Relaxed structures from a DFT study of the reaction NH2* → NH* + H* (decomposition of an adsorbed fragment; the group's H moves to a surface C atom that is two bonds from its site) at two neighbouring top atoms (C-NH2 and bare C) on otherwise H-covered 4H-SiC(000-1)

They can include metastable forms and reference structures, such as a clean host or a free molecule. Learned potentials proposed many of the starting structures, and made any amorphous part.

A slab (C48H24NSi48, net moment 1 μB), relaxed in r2SCAN+rVV10 with the first 36 atoms held:
121
Lattice="10.6518 0 0 -5.3259 9.2247 0 0 0 25" pbc="T T F"
H 3.551 0 6
H 8.877 0 6
H 0.888 1.538 6
H 6.213 1.538 6
H -1.775 3.075 6
H 3.551 3.075 6
H 0.888 4.612 6
H 6.213 4.612 6
H -1.775 6.15 6
H 3.551 6.15 6
H -4.438 7.687 6
H 0.888 7.687 6
Si 3.551 0 7.49
Si 8.877 0 7.49
Si 0.888 1.538 7.49
Si 6.213 1.538 7.49
Si -1.775 3.075 7.49
Si 3.551 3.075 7.49
Si 0.888 4.612 7.49
Si 6.213 4.612 7.49
Si -1.775 6.15 7.49
Si 3.551 6.15 7.49
Si -4.438 7.687 7.49
Si 0.888 7.687 7.49
C 0 0 8.117
C 5.326 0 8.117
C 2.663 1.538 8.117
C 7.989 1.538 8.117
C 0 3.075 8.117
C 5.326 3.075 8.117
C -2.663 4.612 8.117
C 2.663 4.612 8.117
C 0 6.15 8.117
C 5.326 6.15 8.117
C -2.663 7.687 8.117
C 2.663 7.687 8.117
Si 0 0 10.007
Si 5.325 0 10.008
Si 2.663 1.537 10.007
Si 7.99 1.537 10.007
Si 0 3.076 10.007
Si 5.326 3.075 10.007
Si -2.663 4.612 10.008
Si 2.662 4.613 10.007
Si 0 6.15 10.007
Si 5.325 6.15 10.008
Si -2.663 7.688 10.008
Si 2.663 7.687 10.008
C 3.55 -0.001 10.643
C 8.877 0 10.643
C 0.887 1.538 10.641
C 6.215 1.538 10.639
C -1.775 3.075 10.643
C 3.55 3.076 10.639
C 0.887 4.613 10.642
C 6.213 4.612 10.643
C -1.776 6.149 10.642
C 3.551 6.15 10.643
C -4.439 7.687 10.642
C 0.888 7.687 10.641
Si 8.877 0 12.527
Si 0.885 1.54 12.524
Si 6.219 1.539 12.521
Si -1.775 3.076 12.527
Si 3.55 3.077 12.52
Si 0.888 4.614 12.526
Si 6.213 4.612 12.527
Si -1.776 6.146 12.525
Si 3.549 6.15 12.527
Si 0.891 7.686 12.525
Si 6.21 7.686 12.526
Si -1.776 9.223 12.53
C 1.768 0.001 13.15
C 4.444 1.542 13.136
C -0.885 7.681 13.149
C 7.101 0.001 13.155
C -0.889 1.539 13.157
C 1.778 3.075 13.153
C 7.102 3.076 13.158
C -0.887 4.612 13.158
C 4.436 4.61 13.157
C 1.776 6.15 13.157
C -3.552 6.15 13.157
C 4.437 7.687 13.158
Si 7.101 0.001 15.047
Si -0.889 1.542 15.048
Si 4.45 1.552 15.033
Si 1.774 3.086 15.041
Si 7.102 3.079 15.05
Si 4.429 4.619 15.045
Si -3.553 6.153 15.048
Si 1.76 0.005 15.055
Si -0.886 4.614 15.051
Si 1.775 6.149 15.051
Si -0.883 7.68 15.053
Si 4.434 7.688 15.051
C 3.551 0.007 15.491
C 8.876 0.004 15.644
C 0.886 1.548 15.649
C 6.218 1.54 15.647
C -1.776 3.079 15.646
C 0.886 4.616 15.644
C 6.208 4.614 15.648
C -1.779 6.149 15.648
C 3.548 6.154 15.648
C 0.89 7.69 15.647
C 6.21 7.688 15.649
C 3.55 3.076 15.678
H 8.875 0.003 16.744
H 6.219 1.528 16.747
H 0.87 1.557 16.749
H -1.773 3.077 16.747
H 0.908 4.603 16.744
H 6.226 4.632 16.749
H -1.779 6.146 16.749
H 3.543 6.14 16.748
H 0.895 7.688 16.748
H 6.207 7.683 16.749
N 3.494 3.092 17.178
H 3.214 2.175 17.518
H 4.423 3.25 17.561
